Relaxed point defects in In2Ge2O7 (C2/m)

Each is one defect in a periodic cell, named by the atoms that it adds and removes. Nearby atoms may have rearranged, and its site needn't be the most stable one. Unless it was free, the lattice is the bulk crystal's, which may come from another functional.

Ge in place of one O atom (Ge13In12O41, charge -2), loosely relaxed in r2SCAN:
66
Lattice="2.1418 0 -9.6541 1.0709 -8.8242 -4.827 -10.0512 -4.4121 -0.0045" pbc="T T T"
O -2.02 -10.209 -13.463
O 0.503 -8.807 -13.246
Ge -5.357 -11.188 -12.864
Ge -2.42 -8.794 -12.502
O -4.095 -8.363 -12.216
Ge 1.015 -8.962 -11.572
Ge -5.721 -8.86 -11.64
O -1.586 -8.857 -10.96
O 1.758 -4.499 -10.904
O -6.024 -7.284 -10.769
O -2.483 -5.851 -10.754
O 0.82 -7.451 -10.662
O -5.802 -9.907 -10.184
In -4.593 -11.594 -9.733
In -7.901 -7.155 -9.683
In -1.186 -7.142 -9.715
In -4.601 -6.187 -9.689
In -1.196 -1.67 -9.68
In -7.91 -10.523 -9.563
O -6.526 -11.906 -8.817
O -3.118 -7.389 -8.781
O 0.095 -2.98 -8.693
O -3.231 -10.378 -8.595
O -6.572 -5.963 -8.562
O 0.131 -5.884 -8.637
O -4.014 -4.572 -8.454
O -1.046 -8.869 -8.354
O -7.687 -8.772 -8.314
Ge -3.382 -8.821 -7.768
Ge -0.131 -4.406 -7.681
O 1.52 -8.684 -7.585
Ge -6.93 -4.563 -7.516
O -5.063 -8.422 -7.447
Ge -6.662 -8.826 -6.865
Ge -0.073 -8.835 -6.882
O -1.708 -4.444 -6.939
Ge -3.475 -4.524 -6.791
O -8.415 -5.101 -6.648
O -6.806 -10.451 -6.265
O 0.803 -4.378 -6.17
O -2.665 -8.855 -6.145
O -0.429 -7.317 -6.053
O -5.801 -4.634 -6.105
O -0.567 -1.645 -5.978
O -3.663 -6.008 -5.869
O -3.739 -2.993 -5.906
O -6.942 -7.539 -5.684
In 0.966 -6.121 -4.996
In 1.063 -2.613 -4.92
In -5.579 -11.564 -4.848
In -2.247 -7.134 -4.848
In -2.379 -1.796 -4.822
In -5.597 -6.22 -4.715
O -0.975 -5.762 -3.934
O -7.59 -5.931 -3.795
O -4.095 -7.328 -3.722
O -0.872 -2.728 -3.734
O -5.323 -4.424 -3.482
O -8.971 -8.604 -3.399
Ge -7.852 -4.446 -2.889
Ge -0.953 -4.306 -2.926
O -2.713 -4.126 -2.539
Ge -4.347 -4.373 -2.013
O -7.139 -4.473 -1.292
O -4.726 -2.95 -1.013
O -1.317 -1.422 -1.015

Ge in place of one O atom (Ge13In12O41, charge +3, atomic moments summing to 0.8 μB), loosely relaxed in r2SCAN:
66
Lattice="2.1418 0 -9.6541 1.0709 -8.8242 -4.827 -10.0512 -4.4121 -0.0045" pbc="T T T"
O -2.133 -10.303 -13.471
O -0.091 -8.763 -13.104
Ge -2.144 -8.722 -12.612
Ge -4.175 -10.824 -12.258
O -3.977 -8.966 -12.155
Ge 0.891 -8.86 -11.595
Ge -5.884 -8.699 -11.605
O 2.185 -4.46 -11.053
O -5.609 -10.363 -10.924
O -1.553 -8.81 -10.945
O -5.909 -7.209 -10.71
O -2.624 -5.975 -10.671
O 0.776 -7.4 -10.618
In -1.132 -1.686 -9.65
In -1.289 -7.168 -9.588
In 1.975 -6.074 -9.581
In -4.539 -6.011 -9.642
In -7.853 -7.011 -9.541
In -4.692 -11.594 -9.378
O -6.665 -11.73 -8.596
O -3.211 -10.306 -8.649
O -3.366 -7.438 -8.551
O 0.038 -5.839 -8.59
O -6.447 -5.728 -8.622
O -3.975 -4.264 -8.562
O 0.186 -2.957 -8.616
O -0.763 -8.851 -8.388
O -7.392 -8.828 -8.43
Ge -6.984 -4.262 -7.727
Ge -3.602 -8.907 -7.606
Ge -0.173 -4.367 -7.636
O 1.391 -0.382 -7.49
O -5.166 -9.4 -6.872
Ge -3.412 -4.349 -6.912
O -8.415 -13.133 -6.766
Ge -0.13 -8.827 -6.754
Ge -6.942 -8.931 -6.71
O -1.668 -4.203 -6.731
O 0.958 -4.436 -6.261
O -2.57 -8.83 -6.164
O -3.957 -2.75 -6.159
O -6.19 -4.311 -6.105
O -3.767 -5.807 -5.997
O -7.006 -7.384 -5.865
O -0.448 -7.302 -5.899
O -0.434 -1.54 -5.862
O -7.176 -10.443 -5.722
In -5.352 -11.37 -5.326
In -2.366 -7.026 -4.925
In -5.705 -6.05 -4.927
In 0.947 -6.142 -4.859
In 1.026 -2.697 -4.888
In -2.348 -1.708 -4.818
O -4.293 -7.235 -3.884
O -7.71 -5.798 -3.872
O -0.913 -5.912 -3.799
O -0.999 -2.994 -3.783
O -8.603 -8.812 -3.621
O -4.96 -4.465 -3.615
Ge -1.112 -4.457 -2.81
Ge -8.001 -4.414 -2.826
Ge -4.337 -4.542 -1.961
O -2.581 -4.723 -1.909
O -6.82 -4.368 -1.507
O -4.493 -2.949 -1.174
O -1.379 -1.502 -0.999

Ge in place of one In atom (Ge13In11O42, charge +1), relaxed in r2SCAN:
66
Lattice="2.1418 0 -9.6541 1.0709 -8.8242 -4.827 -10.0512 -4.4121 -0.0045" pbc="T T T"
O -5.828 -11.632 -13.483
O -2.056 -10.256 -13.516
O 0.336 -8.755 -13.187
Ge -2.363 -8.818 -12.514
O -3.995 -8.997 -11.943
Ge -5.705 -8.852 -11.651
Ge 0.972 -8.803 -11.54
O -1.457 -8.787 -10.992
O 1.747 -4.41 -10.957
O -5.984 -7.339 -10.757
O -6.009 -10.308 -10.704
O 0.693 -7.292 -10.667
O -2.644 -5.857 -10.653
In -4.554 -11.467 -9.655
In -4.647 -6.035 -9.663
In -1.276 -7.077 -9.611
In 2.116 -6.133 -9.636
In 2.134 -2.715 -9.644
In -1.132 -1.642 -9.634
O -6.627 -5.763 -8.667
O -6.491 -11.705 -8.61
O -3.178 -10.264 -8.574
O -3.389 -7.363 -8.593
O 0.177 -5.872 -8.593
O 0.206 -2.939 -8.549
O -7.467 -8.828 -8.365
O -4.384 -4.254 -8.402
O -0.999 -8.72 -8.257
Ge -6.9 -4.305 -7.682
Ge -3.459 -8.815 -7.587
Ge -0.173 -4.427 -7.64
O -1.9 -4.471 -7.454
O -5.042 -9.214 -6.833
Ge -6.767 -8.863 -6.759
Ge 0.055 -8.734 -6.808
O -8.386 -4.482 -6.768
Ge -3.552 -4.337 -6.822
O -5.814 -4.323 -6.246
O -2.508 -8.702 -6.089
O 0.615 -4.503 -6.021
O -7.029 -7.347 -5.9
O -3.667 -5.838 -5.855
O -7.256 -10.29 -5.758
O 0.003 -7.225 -5.84
O -3.639 -2.883 -5.82
O -0.391 -1.505 -5.845
In -5.562 -11.44 -4.964
In -5.618 -6.079 -4.878
In -2.272 -7.036 -4.765
Ge 1.062 -6.007 -4.829
In 1.067 -2.65 -4.832
In -2.292 -1.642 -4.767
O -0.657 -5.884 -3.899
O -4.275 -7.348 -3.808
O -7.512 -5.928 -3.814
O -0.9 -2.93 -3.759
O -8.59 -8.904 -3.636
O -5.391 -4.382 -3.487
Ge -7.802 -4.41 -2.933
Ge -1.117 -4.448 -2.9
O 0.491 -0.127 -2.845
O -2.827 -4.833 -2.75
Ge -4.396 -4.458 -2.023
O -7.16 -4.331 -1.291
O -4.554 -2.979 -1.063
O -1.309 -1.361 -0.993

Ge in place of one In atom (Ge13In11O42, charge -1), loosely relaxed in r2SCAN:
66
Lattice="2.1418 0 -9.6541 1.0709 -8.8242 -4.827 -10.0512 -4.4121 -0.0045" pbc="T T T"
O -2.156 -10.287 -13.388
O -5.308 -11.688 -13.265
O 0.358 -8.85 -13.247
Ge -2.459 -8.826 -12.448
O -7.313 -13.149 -11.668
Ge -5.792 -8.82 -11.578
O -4.004 -8.777 -11.631
Ge 0.966 -8.797 -11.595
O 1.991 -4.427 -11.064
O -1.381 -8.823 -11.037
O -5.986 -10.317 -10.651
O -6.034 -7.293 -10.687
O 0.699 -7.284 -10.7
O -2.663 -5.908 -10.736
In -4.556 -11.524 -9.677
In -1.243 -7.096 -9.675
In 2.081 -2.699 -9.667
In -1.266 -1.714 -9.656
In -4.618 -6.155 -9.641
In 2.128 -6.138 -9.648
O 0.145 -2.934 -8.658
O -6.507 -11.762 -8.604
O -3.161 -10.362 -8.63
O -3.144 -7.303 -8.639
O 0.142 -5.881 -8.632
O -6.647 -5.804 -8.635
O -4.13 -4.488 -8.399
O -1.098 -8.858 -8.346
O -7.749 -8.823 -8.312
Ge -3.399 -8.832 -7.769
O -5.176 -8.716 -7.779
Ge -0.022 -4.405 -7.665
O 1.464 -8.898 -7.642
Ge -6.811 -4.355 -7.623
O -1.687 -4.312 -7.124
Ge -6.68 -8.787 -6.873
Ge -0.115 -8.819 -6.864
Ge -3.401 -4.432 -6.797
O -2.888 -8.879 -6.084
O -5.82 -4.431 -6.148
O 0.804 -4.357 -6.097
O -0.5 -7.346 -6.028
O -6.846 -10.207 -5.858
O -6.926 -7.314 -5.922
O -3.644 -5.909 -5.855
O -3.665 -2.931 -5.886
O -0.308 -1.469 -5.835
In -2.275 -7.171 -4.87
In -2.269 -1.73 -4.866
In -5.666 -11.562 -4.769
Ge -8.926 -10.424 -4.848
In -8.935 -7.078 -4.834
In -5.583 -6.105 -4.824
O -4.283 -7.388 -3.77
O -7.522 -5.883 -3.8
O -1.051 -5.823 -3.827
O -0.91 -2.935 -3.777
O -8.482 -8.797 -3.606
O -5.181 -4.391 -3.537
Ge -7.904 -4.42 -2.873
Ge -1.219 -4.398 -2.837
O -2.734 -4.283 -1.963
Ge -4.484 -4.395 -1.928
O -7.18 -4.429 -1.277
O -1.421 -1.466 -1.076
O -4.839 -2.933 -0.997

In in place of one O atom (Ge12In13O41, charge +1), loosely relaxed in r2SCAN:
66
Lattice="2.1418 0 -9.6541 1.0709 -8.8242 -4.827 -10.0512 -4.4121 -0.0045" pbc="T T T"
O -1.996 -10.122 -13.494
O 0.411 -8.739 -13.202
In -4.158 -11.151 -12.521
Ge -2.349 -8.646 -12.54
O -3.993 -8.907 -11.903
Ge -5.815 -8.688 -11.607
Ge 0.827 -8.928 -11.492
O 2.068 -4.371 -11.068
O -1.395 -8.738 -11.048
O -5.889 -10.301 -10.799
O -5.931 -7.196 -10.694
O -2.701 -5.943 -10.66
O 0.774 -7.407 -10.576
In -7.897 -7.046 -9.654
In 2.107 -6.083 -9.686
In -1.268 -7.082 -9.628
In -4.646 -5.936 -9.567
In -1.138 -1.622 -9.616
In -4.671 -11.541 -9.513
O -3.279 -10.238 -8.659
O -6.597 -11.765 -8.626
O -3.445 -7.383 -8.554
O 0.123 -5.82 -8.64
O -6.648 -5.683 -8.64
O 0.152 -2.959 -8.631
O -7.393 -8.8 -8.489
O -3.826 -4.329 -8.454
O -0.947 -8.78 -8.381
Ge -7.347 -4.262 -7.718
Ge -3.643 -8.845 -7.596
Ge -0.098 -4.389 -7.637
O -5.209 -9.362 -6.863
Ge -7.051 -8.912 -6.754
Ge -0.123 -8.82 -6.819
Ge -3.287 -4.44 -6.802
O -1.543 -4.483 -6.651
O -8.564 -5.021 -6.638
O 1.035 -4.341 -6.271
O -6.048 -4.181 -6.334
O -2.611 -8.778 -6.156
O -7.316 -10.538 -6.014
O -3.765 -2.879 -6.001
O -0.304 -7.311 -5.923
O -3.728 -5.9 -5.932
O -0.61 -1.672 -5.883
O -6.922 -7.407 -5.845
In -5.389 -11.177 -5.425
In -5.658 -6.004 -4.989
In -2.267 -7.074 -4.856
In 1.066 -2.607 -4.926
In -2.409 -1.691 -4.784
In -8.969 -10.705 -4.648
O -7.536 -5.852 -3.865
O -4.249 -7.193 -3.812
O -0.876 -5.848 -3.833
O -1.032 -2.929 -3.729
O -8.553 -8.769 -3.624
O -5.071 -4.404 -3.604
Ge -7.919 -4.438 -2.875
Ge -1.165 -4.418 -2.833
O 0.481 -0.289 -2.439
O -2.675 -4.796 -2.027
Ge -4.411 -4.514 -1.963
O -6.932 -4.316 -1.411
O -4.531 -2.917 -1.169
O -1.432 -1.47 -1.033

In in place of one O atom (Ge12In13O41, charge +3), loosely relaxed in r2SCAN:
66
Lattice="2.1418 0 -9.6541 1.0709 -8.8242 -4.827 -10.0512 -4.4121 -0.0045" pbc="T T T"
O -5.527 -11.832 -13.619
O -2.192 -10.297 -13.36
O 0.144 -8.829 -13.265
Ge -2.357 -8.838 -12.376
Ge 0.989 -9.007 -11.757
Ge -5.658 -8.883 -11.592
O -3.866 -8.948 -11.454
O -1.191 -8.706 -11.006
O 1.963 -4.391 -11.016
O -5.971 -7.295 -10.889
O -2.655 -5.943 -10.727
O -5.932 -10.392 -10.605
O 1.464 -7.686 -10.625
In -4.551 -6.235 -9.744
In 2.061 -2.59 -9.726
In -1.314 -1.717 -9.695
In -1.282 -7.06 -9.575
In 2.094 -5.923 -9.566
In -4.307 -11.226 -9.505
O -6.399 -6.084 -8.688
O 0.172 -5.863 -8.727
O 0.117 -2.89 -8.692
O -6.663 -11.778 -8.554
O -2.876 -10.191 -8.505
O -3.152 -7.273 -8.534
O -0.568 -8.726 -8.428
O -7.817 -8.687 -8.24
O -4.544 -4.381 -8.156
Ge -6.543 -4.523 -7.878
O -5.216 -9.052 -7.787
Ge -0.088 -4.366 -7.757
O -1.876 -4.471 -7.703
Ge -3.483 -8.756 -7.648
O 1.625 -0.45 -7.547
Ge -6.71 -8.801 -6.859
Ge -3.354 -4.358 -6.804
Ge -0.082 -8.793 -6.749
O 0.509 -4.459 -6.098
O -7.027 -10.278 -5.95
O -2.897 -8.749 -6.021
O -0.468 -7.296 -5.901
O -0.28 -1.648 -5.95
O -6.89 -7.37 -5.81
O -3.711 -5.787 -5.806
O -3.577 -2.906 -5.809
In -7.651 -4.053 -5.633
In 0.996 -6.153 -4.875
In -5.688 -11.473 -4.829
In -2.332 -7.087 -4.784
In 1.064 -2.858 -4.81
In -2.104 -1.64 -4.796
In -5.553 -6.146 -4.744
O -7.786 -5.623 -4.009
O -4.315 -7.36 -3.681
O -0.948 -5.878 -3.729
O -0.859 -2.97 -3.732
O -8.349 -8.926 -3.611
O -5.231 -4.317 -3.638
Ge -1.248 -4.411 -2.788
Ge -7.983 -4.387 -2.686
O -2.833 -4.442 -2.067
Ge -4.606 -4.398 -1.939
O -9.444 -4.479 -1.762
O -6.827 -4.446 -1.368
O -4.862 -2.87 -1.069
O -1.569 -1.491 -1.137

In in place of one O atom (Ge12In13O41, charge +2, atomic moments summing to 0.8 μB), loosely relaxed in r2SCAN:
66
Lattice="2.1418 0 -9.6541 1.0709 -8.8242 -4.827 -10.0512 -4.4121 -0.0045" pbc="T T T"
O -2.131 -10.206 -13.518
O 0.204 -8.765 -13.173
Ge -2.343 -8.676 -12.564
In -4.104 -11.162 -12.479
O -4.032 -8.993 -12.024
Ge -5.841 -8.712 -11.595
Ge 0.837 -8.916 -11.523
O 2.09 -4.367 -11.059
O -1.46 -8.768 -11.034
O -5.89 -10.325 -10.789
O -5.892 -7.221 -10.679
O 0.771 -7.42 -10.581
O -2.691 -5.936 -10.644
In 2.101 -6.085 -9.688
In -1.257 -7.101 -9.63
In -7.873 -7.035 -9.636
In -4.62 -5.92 -9.585
In -1.132 -1.653 -9.605
In -4.682 -11.539 -9.479
O -3.275 -10.223 -8.674
O -6.594 -5.666 -8.663
O -6.61 -11.719 -8.553
O 0.138 -5.842 -8.645
O 0.171 -2.956 -8.601
O -7.427 -8.805 -8.459
O -3.396 -7.342 -8.542
O -0.909 -8.798 -8.377
O -3.951 -4.221 -8.427
Ge -7.229 -4.226 -7.755
Ge -3.608 -8.821 -7.618
Ge -0.079 -4.411 -7.649
O -5.196 -9.324 -6.907
Ge -0.136 -8.832 -6.794
Ge -3.3 -4.439 -6.805
O 1.483 -0.541 -6.842
Ge -7.027 -8.882 -6.738
O -1.559 -4.49 -6.715
O -6.049 -4.187 -6.288
O -2.613 -8.802 -6.152
O 1.02 -4.413 -6.247
O -3.744 -5.904 -5.951
O -3.758 -2.874 -6
O -6.975 -7.354 -5.871
O -0.339 -7.319 -5.905
O -0.558 -1.633 -5.855
O -7.201 -10.431 -5.808
In -5.292 -11.166 -5.594
In -5.68 -6 -4.986
In -2.298 -7.076 -4.868
In 1.041 -2.644 -4.897
In -2.394 -1.694 -4.786
In 1.033 -6.224 -4.711
O -7.592 -5.807 -3.894
O -4.29 -7.217 -3.834
O -0.886 -5.879 -3.818
O -1.045 -2.957 -3.742
O -8.601 -8.767 -3.606
O -5.042 -4.414 -3.613
Ge -7.944 -4.427 -2.857
Ge -1.146 -4.437 -2.825
O -9.537 -4.651 -2.242
O -2.637 -4.854 -1.998
Ge -4.365 -4.55 -1.984
O -6.899 -4.302 -1.428
O -4.454 -2.939 -1.203
O -1.434 -1.482 -1.007

In in place of one Ge atom (Ge11In13O42, charge -1), relaxed in r2SCAN:
66
Lattice="2.1418 0 -9.6541 1.0709 -8.8242 -4.827 -10.0512 -4.4121 -0.0045" pbc="T T T"
O -2.009 -10.294 -13.452
O -5.394 -11.427 -13.413
O 0.457 -8.843 -13.177
O -4.127 -8.744 -12.641
Ge -2.376 -8.835 -12.527
Ge -5.63 -8.875 -11.745
Ge 1.046 -8.76 -11.517
O -7.298 -12.938 -11.282
O -1.787 -8.832 -10.881
O 1.652 -4.518 -10.928
O -5.872 -7.416 -10.787
O -5.837 -10.281 -10.709
O 0.517 -7.268 -10.71
O -2.608 -5.833 -10.632
In -7.873 -7.248 -9.734
In 2.123 -6.236 -9.7
In -4.638 -6.105 -9.657
In -4.539 -11.57 -9.606
In -1.297 -7.098 -9.582
In -1.131 -1.708 -9.627
O -6.56 -6.106 -8.658
O 0.195 -3 -8.66
O -6.473 -11.72 -8.623
O -3.252 -7.361 -8.626
O -3.232 -10.32 -8.538
O 0.163 -5.923 -8.549
O -7.46 -8.91 -8.443
O -1.034 -8.823 -8.287
O -4.377 -4.396 -8.34
O 1.569 -8.883 -7.779
In -6.769 -4.372 -7.679
Ge -0.21 -4.425 -7.682
Ge -3.377 -8.814 -7.622
O -1.927 -4.435 -7.427
Ge 0.06 -8.866 -6.876
Ge -6.716 -8.774 -6.863
O -4.97 -8.701 -6.885
Ge -3.591 -4.445 -6.728
O -2.488 -8.85 -6.087
O 0.637 -4.341 -6.134
O -7.011 -10.279 -5.99
O -5.58 -4.49 -6.001
O -0.141 -7.431 -5.869
O -7.073 -7.325 -5.897
O -0.416 -1.463 -5.879
O -3.558 -5.983 -5.845
O -3.632 -2.898 -5.843
In -8.921 -10.451 -4.926
In -5.642 -11.467 -4.827
In -2.174 -7.162 -4.817
In -5.571 -6.228 -4.778
In 1.042 -2.622 -4.833
In -2.321 -1.697 -4.791
O -0.831 -5.912 -3.863
O -7.524 -5.957 -3.794
O -0.898 -2.873 -3.775
O -4.098 -7.338 -3.721
O -8.885 -8.774 -3.469
O -5.512 -4.441 -3.335
Ge -7.754 -4.428 -2.915
Ge -1.072 -4.425 -2.936
O -2.862 -4.42 -2.787
Ge -4.399 -4.408 -1.962
O -7.309 -4.379 -1.209
O -1.262 -1.498 -1.075
O -4.68 -2.958 -0.992
